Relaxed crystal structures

SnGe6Si (P-42m), relaxed in r2SCAN+rVV10:
{"group": "P-42m", "cell": {"a": 5.741, "c": 5.729}, "sites": [["Sn", "1a", 0, 0, 0], ["Si", "1d", 0.5, 0.5, 0], ["Ge", "2f", 0.5, 0, 0.5], ["Ge", "4n", 0.2615, 0.2615, 0.2553]]}

HfPdSn (F-43m), relaxed in r2SCAN+rVV10:
{"group": "F-43m", "cell": {"a": 6.301}, "sites": [["Hf", "4a", 0, 0, 0], ["Sn", "4b", 0.5, 0.5, 0.5], ["Pd", "4c", 0.25, 0.25, 0.25]]}

Hf2Ni2SnGe (P-4m2), relaxed in r2SCAN+rVV10:
{"group": "P-4m2", "cell": {"a": 4.195, "c": 5.936}, "sites": [["Sn", "1a", 0, 0, 0], ["Hf", "1b", 0.5, 0.5, 0], ["Ge", "1c", 0.5, 0.5, 0.5], ["Hf", "1d", 0, 0, 0.5], ["Ni", "2g", 0, 0.5, 0.259]]}

Th3ZrNi4Sn4 (P-43m), relaxed in r2SCAN+rVV10:
{"group": "P-43m", "cell": {"a": 6.438}, "sites": [["Zr", "1a", 0, 0, 0], ["Th", "3c", 0, 0.5, 0.5], ["Sn", "1b", 0.5, 0.5, 0.5], ["Sn", "3d", 0.5, 0, 0], ["Ni", "4e", 0.2423, 0.2423, 0.2423]]}

TiNiSn (F-43m), relaxed in LAK:
{"group": "F-43m", "cell": {"a": 5.995}, "sites": [["Ti", "4a", 0, 0, 0], ["Sn", "4b", 0.5, 0.5, 0.5], ["Ni", "4c", 0.25, 0.25, 0.25]]}
